Relaxed point defects in SrV2As2O10 (P212121)

Each is one defect in a periodic cell, named by the atoms that it adds and removes. Nearby atoms may have rearranged, and its site needn't be the most stable one. Unless it was free, the lattice is the bulk crystal's, which may come from another functional.

One O vacancy (As16O79Sr8V16), relaxed in r2SCAN+U:
119
Lattice="9.818 0 0 0 12.5523 0 9.818 12.5523 12.7351" pbc="T T T"
As 7.589 0.457 0.028
O 9.738 2.733 0.029
As 5.107 5.881 0.017
V 0.036 10.662 0.045
V 4.931 10.666 0.06
O 4.796 2.675 0.163
O 3.647 9.677 0.385
O 8.56 9.68 0.373
O 4.02 7.03 0.601
O 8.956 7.04 0.593
O 4.067 12.336 0.624
O 8.999 12.341 0.631
V 1.09 3.054 1.214
V 5.922 3.047 1.311
O 1.961 13.822 1.299
O 6.912 13.844 1.344
O 5.295 4.954 1.444
O 10.271 4.953 1.39
O 10.663 10.649 1.842
O 5.744 10.654 1.849
O 1.941 7.987 1.904
O 6.857 8 1.909
O 2.5 3.697 2.543
O 7.412 3.746 2.56
As 6.186 9.291 2.78
As 11.096 9.287 2.774
O 9.85 14.886 2.772
O 4.945 14.865 2.871
Sr 3.697 6.345 2.985
Sr 8.615 6.337 2.973
Sr 6.092 12.622 3.45
Sr 10.976 12.639 3.424
O 4.797 8.647 3.511
O 9.704 8.642 3.501
As 3.557 15.508 3.624
As 8.509 15.544 3.587
O 7.236 10.044 3.855
O 12.15 10.028 3.851
O 7.881 14.23 4.471
O 12.747 14.21 4.505
O 4.032 16.873 4.523
O 8.995 16.88 4.512
O 7.795 7.544 5.013
O 12.721 7.546 5.036
O 4.393 11.247 5.015
O 9.342 11.218 4.989
V 8.708 9.318 5.114
V 13.616 9.329 5.128
O 5.752 5.99 5.674
O 10.685 5.988 5.673
O 10.708 13.237 5.847
O 5.764 13.268 5.854
O 6.179 15.896 5.966
O 11.092 15.885 5.959
O 4.995 8.949 6.219
O 9.893 8.917 6.214
As 7.146 6.661 6.317
As 12.071 6.658 6.331
V 4.883 16.88 6.295
V 9.837 16.897 6.334
As 9.596 12.113 6.423
As 14.485 12.136 6.447
O 7.452 9.872 6.487
O 12.343 9.852 6.491
V 7.358 14.462 6.47
V 12.216 14.462 6.571
O 8.641 15.446 6.812
O 13.535 15.44 6.835
O 8.248 18.088 6.908
O 13.186 18.099 6.924
O 8.198 12.78 7.069
O 13.112 12.785 7.178
V 11.162 9.441 7.587
V 6.275 9.472 7.59
O 10.256 11.221 7.712
O 15.173 11.24 7.72
O 6.921 20.139 7.731
O 11.799 20.116 7.75
O 10.407 17.162 8.247
O 6.539 14.473 8.259
O 11.344 14.482 8.296
O 15.266 17.126 8.301
O 9.729 21.302 8.881
O 14.684 21.289 8.884
O 12.225 10.077 9.175
O 7.3 10.162 9.186
As 15.91 15.83 9.184
As 10.822 15.827 9.34
Sr 13.397 18.677 9.338
Sr 8.646 18.772 9.264
Sr 11.461 12.351 9.622
Sr 16.145 12.432 9.72
O 12.394 16.443 9.89
O 17.331 16.452 9.909
As 13.625 22.047 9.935
As 8.686 22.091 9.939
O 14.876 15.1 10.28
O 9.351 10.859 10.77
O 14.228 10.853 10.769
O 13.169 20.715 10.89
O 18.04 20.741 10.876
O 12.696 13.918 11.319
O 17.665 13.992 11.369
O 9.329 17.589 11.427
O 14.28 17.583 11.432
V 13.349 15.814 11.467
V 18.155 15.888 11.621
O 11.431 19.088 12.058
O 16.34 19.09 12.14
O 11.412 24.379 12.11
O 16.325 24.433 12.135
O 11.019 21.746 12.303
O 15.924 21.767 12.307
O 12.189 16.179 12.616
V 12.303 20.755 12.648
As 12.473 12.981 12.729
O 16.999 16.305 12.677
As 10.033 18.45 12.722
V 17.203 20.767 12.652

One As vacancy (As15O80Sr8V16, net moment 5 μB), relaxed in r2SCAN+U:
119
Lattice="9.818 0 0 0 12.5523 0 9.818 12.5523 12.7351" pbc="T T T"
As 7.563 0.404 0.029
As 2.694 0.416 0.058
O 9.731 2.671 0.144
V 4.917 10.611 0.11
V 9.829 10.637 0.092
O 4.819 2.671 0.202
O 3.635 9.608 0.426
O 8.551 9.637 0.412
O 8.929 6.974 0.54
O 4.001 6.952 0.567
O 4.061 12.27 0.723
O 8.958 12.295 0.686
V 6.148 3.118 1.067
V 1.112 3.062 1.235
O 6.926 1.316 1.32
O 2.03 13.846 1.346
O 5.441 4.951 1.401
O 10.318 4.963 1.384
O 1.927 7.952 1.912
O 6.854 7.957 1.918
O 5.743 10.611 1.886
O 10.646 10.612 1.876
O 2.611 3.787 2.528
O 7.51 3.771 2.557
As 6.197 9.249 2.803
As 11.091 9.247 2.796
O 5.071 14.947 2.878
O 9.945 14.92 2.854
Sr 3.666 6.294 2.956
Sr 8.603 6.3 2.954
Sr 11.022 12.643 3.389
Sr 6.091 12.686 3.367
O 4.81 8.598 3.537
O 9.713 8.595 3.542
As 3.644 15.499 3.561
As 8.583 15.597 3.622
O 7.264 9.998 3.862
O 12.159 9.997 3.856
O 12.768 14.237 4.429
O 7.926 14.283 4.501
O 4.063 16.858 4.584
O 9.028 16.924 4.569
O 4.466 11.235 4.946
O 7.736 7.523 5.037
O 12.714 7.536 5.044
O 9.351 11.222 4.983
V 8.689 9.298 5.138
V 13.622 9.331 5.12
O 10.683 5.976 5.688
O 5.647 5.972 5.823
O 5.842 13.306 5.771
O 10.715 13.263 5.789
O 6.176 15.941 6.009
O 11.113 15.874 5.989
O 9.885 8.947 6.24
O 4.985 8.967 6.229
As 14.55 12.177 6.34
V 14.608 16.786 6.319
As 7.078 6.666 6.353
As 12.071 6.691 6.362
As 9.597 12.126 6.396
O 7.438 9.882 6.509
O 12.347 9.877 6.504
V 7.395 14.505 6.458
V 9.879 17.002 6.512
V 12.053 14.442 6.604
O 8.664 15.525 6.818
O 13.574 15.482 6.769
O 13.14 12.863 6.929
O 8.194 18.1 6.933
O 8.237 12.852 7.048
O 13.123 18.089 6.977
V 6.243 9.518 7.614
V 11.164 9.519 7.618
O 10.275 11.306 7.713
O 15.168 11.322 7.672
O 6.874 20.163 7.76
O 11.777 20.153 7.768
O 10.325 17.34 8.032
O 11.484 14.367 8.086
O 6.535 14.463 8.217
O 15.171 17.073 8.303
O 9.702 8.833 8.877
O 14.609 8.859 8.868
O 7.257 10.228 9.21
O 12.154 10.225 9.219
As 15.906 15.804 9.182
Sr 13.232 18.618 9.417
Sr 8.497 18.735 9.35
Sr 15.918 12.49 9.814
Sr 10.995 12.601 9.83
O 17.305 16.458 9.87
As 8.642 22.13 9.946
As 13.538 22.117 9.947
O 12.574 16.299 10.02
O 9.847 14.905 10.236
O 14.917 15.014 10.285
O 9.299 10.871 10.832
O 14.193 10.846 10.851
O 13.099 20.74 10.857
O 18.012 20.765 10.863
V 8.776 15.593 11.219
O 17.591 13.841 11.338
O 12.812 13.871 11.37
V 13.293 15.783 11.375
O 9.352 17.51 11.396
O 14.304 17.498 11.431
O 11.405 19.077 12.008
O 16.325 19.08 12.046
O 11.389 24.417 12.187
O 16.276 24.363 12.208
O 11.002 21.742 12.322
O 15.91 21.723 12.341
O 12.172 16.136 12.579
O 17.011 16.104 12.625
V 12.272 20.729 12.64
As 10.023 18.385 12.681
As 14.949 18.403 12.716
V 17.201 20.732 12.651
